Relaxed structures from a DFT study of Si3N4 (P63/m); β-Si3N4-type structure, in compression along [2-1-10]

They can include metastable forms, forms that only their symmetry keeps from distorting, and reference structures, such as a clean host or a free molecule. Many lattices were held, and may come from another functional.

The crystal (Si3N4), relaxed in RPBE with its compressive strain held at 15.5% and its other strains free:
{"group": "P2_1/m", "cell": {"a": 6.503, "b": 3.033, "c": 7.687, "beta": 113.43}, "sites": [["N", "2e", 0.1338, 0.75, 0.8069], ["N", "2e", 0.2183, 0.75, 0.2136], ["N", "2e", 0.2489, 0.25, 0.5368], ["N", "2e", 0.4735, 0.25, 0.1218], ["Si", "2e", 0.1507, 0.25, 0.2868], ["Si", "2e", 0.2832, 0.75, 0.6677], ["Si", "2e", 0.3296, 0.75, 0.0397]]}

The crystal (Si3N4), relaxed in RPBE with its compressive strain held at 15.25% and its other strains free:
{"group": "P2_1/m", "cell": {"a": 6.523, "b": 3.031, "c": 7.693, "beta": 113.56}, "sites": [["N", "2e", 0.1335, 0.75, 0.3076], ["N", "2e", 0.2191, 0.75, 0.7145], ["N", "2e", 0.2472, 0.25, 0.037], ["N", "2e", 0.4738, 0.25, 0.6222], ["Si", "2e", 0.1506, 0.25, 0.7873], ["Si", "2e", 0.2823, 0.75, 0.1683], ["Si", "2e", 0.3296, 0.75, 0.5405]]}

The crystal (Si3N4), relaxed in RPBE with its compressive strain held at 15.75% and its other strains free:
{"group": "P2_1/m", "cell": {"a": 6.484, "b": 3.034, "c": 7.674, "beta": 113.14}, "sites": [["N", "2e", 0.0278, 0.75, 0.3794], ["N", "2e", 0.2444, 0.75, 0.9646], ["N", "2e", 0.2874, 0.25, 0.2921], ["N", "2e", 0.3656, 0.25, 0.6972], ["Si", "2e", 0.1715, 0.25, 0.464], ["Si", "2e", 0.2121, 0.25, 0.8338], ["Si", "2e", 0.3501, 0.75, 0.2149]]}

The crystal (Si3N4), relaxed in RPBE with its compressive strain held at 18% and its other strains free, with forces of up to 0.13 eV/Å left:
{"group": "P2_1/m", "cell": {"a": 6.311, "b": 3.062, "c": 7.699, "beta": 112.56}, "sites": [["N", "2e", 0.1248, 0.75, 0.3153], ["N", "2e", 0.239, 0.25, 0.0431], ["N", "2e", 0.2418, 0.75, 0.7339], ["N", "2e", 0.4756, 0.25, 0.6191], ["Si", "2e", 0.165, 0.25, 0.7977], ["Si", "2e", 0.2757, 0.75, 0.1724], ["Si", "2e", 0.3315, 0.75, 0.5427]]}

The crystal (Si3N4), relaxed in RPBE with its compressive strain held at 17% and its other strains free:
{"group": "P2_1/m", "cell": {"a": 6.388, "b": 3.049, "c": 7.695, "beta": 112.79}, "sites": [["N", "2e", 0.0255, 0.75, 0.3807], ["N", "2e", 0.2524, 0.75, 0.9599], ["N", "2e", 0.271, 0.25, 0.278], ["N", "2e", 0.3708, 0.25, 0.6905], ["Si", "2e", 0.1701, 0.25, 0.4611], ["Si", "2e", 0.218, 0.25, 0.83], ["Si", "2e", 0.3416, 0.75, 0.2078]]}

The crystal (Si3N4), relaxed in RPBE with its compressive strain held at 16.5% and its other strains free:
{"group": "P2_1/m", "cell": {"a": 6.426, "b": 3.043, "c": 7.689, "beta": 112.9}, "sites": [["N", "2e", 0.0262, 0.75, 0.3804], ["N", "2e", 0.2482, 0.75, 0.9618], ["N", "2e", 0.2778, 0.25, 0.2841], ["N", "2e", 0.3686, 0.25, 0.6937], ["Si", "2e", 0.1708, 0.25, 0.4628], ["Si", "2e", 0.2149, 0.25, 0.8316], ["Si", "2e", 0.3451, 0.75, 0.2108]]}

The crystal (Si3N4), relaxed in RPBE with its compressive strain held at 16.25% and its other strains free:
{"group": "P2_1/m", "cell": {"a": 6.446, "b": 3.04, "c": 7.691, "beta": 113.01}, "sites": [["N", "2e", 0.1315, 0.75, 0.8067], ["N", "2e", 0.2224, 0.75, 0.216], ["N", "2e", 0.2502, 0.25, 0.538], ["N", "2e", 0.4745, 0.25, 0.12], ["Si", "2e", 0.1545, 0.25, 0.2891], ["Si", "2e", 0.2842, 0.75, 0.6685], ["Si", "2e", 0.3297, 0.75, 0.0377]]}

The crystal (Si3N4), relaxed in RPBE with its compressive strain held at 20% and its other strains free:
{"group": "P2_1/m", "cell": {"a": 6.157, "b": 3.09, "c": 7.674, "beta": 111.8}, "sites": [["N", "2e", 0.1172, 0.75, 0.3228], ["N", "2e", 0.2317, 0.25, 0.0483], ["N", "2e", 0.2577, 0.75, 0.7494], ["N", "2e", 0.4761, 0.25, 0.6178], ["Si", "2e", 0.1748, 0.25, 0.8058], ["Si", "2e", 0.2703, 0.75, 0.1763], ["Si", "2e", 0.3309, 0.75, 0.546]]}

The crystal (Si3N4), relaxed in RPBE with its compressive strain held at 22% and its other strains free:
{"group": "P2_1/m", "cell": {"a": 6.003, "b": 3.12, "c": 7.637, "beta": 111.05}, "sites": [["N", "2e", 0.0258, 0.75, 0.3829], ["N", "2e", 0.2298, 0.25, 0.2368], ["N", "2e", 0.2762, 0.75, 0.9472], ["N", "2e", 0.3905, 0.25, 0.67], ["Si", "2e", 0.1706, 0.25, 0.4497], ["Si", "2e", 0.2349, 0.25, 0.8203], ["Si", "2e", 0.3167, 0.75, 0.1872]]}

The crystal (Si3N4), relaxed in RPBE with its compressive strain held at 24% and its other strains free:
{"group": "P2_1/m", "cell": {"a": 5.849, "b": 3.157, "c": 7.592, "beta": 110.38}, "sites": [["N", "2e", 0.1021, 0.75, 0.3355], ["N", "2e", 0.2173, 0.25, 0.0568], ["N", "2e", 0.2796, 0.75, 0.7748], ["N", "2e", 0.4705, 0.25, 0.6166], ["Si", "2e", 0.1916, 0.25, 0.819], ["Si", "2e", 0.2608, 0.75, 0.1819], ["Si", "2e", 0.3271, 0.75, 0.554]]}

The crystal (Si3N4), relaxed in RPBE with its compressive strain held at 26% and its other strains free, with forces of up to 0.10 eV/Å left:
{"group": "P2_1/m", "cell": {"a": 5.695, "b": 3.197, "c": 7.536, "beta": 109.73}, "sites": [["N", "2e", 0.0948, 0.75, 0.3402], ["N", "2e", 0.2106, 0.25, 0.06], ["N", "2e", 0.2859, 0.75, 0.7843], ["N", "2e", 0.4655, 0.25, 0.6168], ["Si", "2e", 0.1995, 0.25, 0.8241], ["Si", "2e", 0.2567, 0.75, 0.1833], ["Si", "2e", 0.3239, 0.75, 0.5576]]}

The crystal (Si3N4), relaxed in RPBE with its compressive strain held at 26.5% and its other strains free:
{"group": "P2_1/m", "cell": {"a": 5.657, "b": 3.211, "c": 7.519, "beta": 109.63}, "sites": [["N", "2e", 0.0351, 0.75, 0.3827], ["N", "2e", 0.2111, 0.25, 0.2125], ["N", "2e", 0.2919, 0.75, 0.9393], ["N", "2e", 0.4078, 0.25, 0.6584], ["Si", "2e", 0.1764, 0.25, 0.4414], ["Si", "2e", 0.2457, 0.25, 0.8169], ["Si", "2e", 0.2974, 0.75, 0.1747]]}

The crystal (Si3N4), relaxed in RPBE with its compressive strain held at 17.5% and its other strains free:
{"group": "P2_1/m", "cell": {"a": 6.35, "b": 3.055, "c": 7.696, "beta": 112.62}, "sites": [["N", "2e", 0.1277, 0.75, 0.811], ["N", "2e", 0.2332, 0.75, 0.2258], ["N", "2e", 0.2459, 0.25, 0.5412], ["N", "2e", 0.4745, 0.25, 0.1188], ["Si", "2e", 0.1609, 0.25, 0.2942], ["Si", "2e", 0.2808, 0.75, 0.6709], ["Si", "2e", 0.33, 0.75, 0.0396]]}
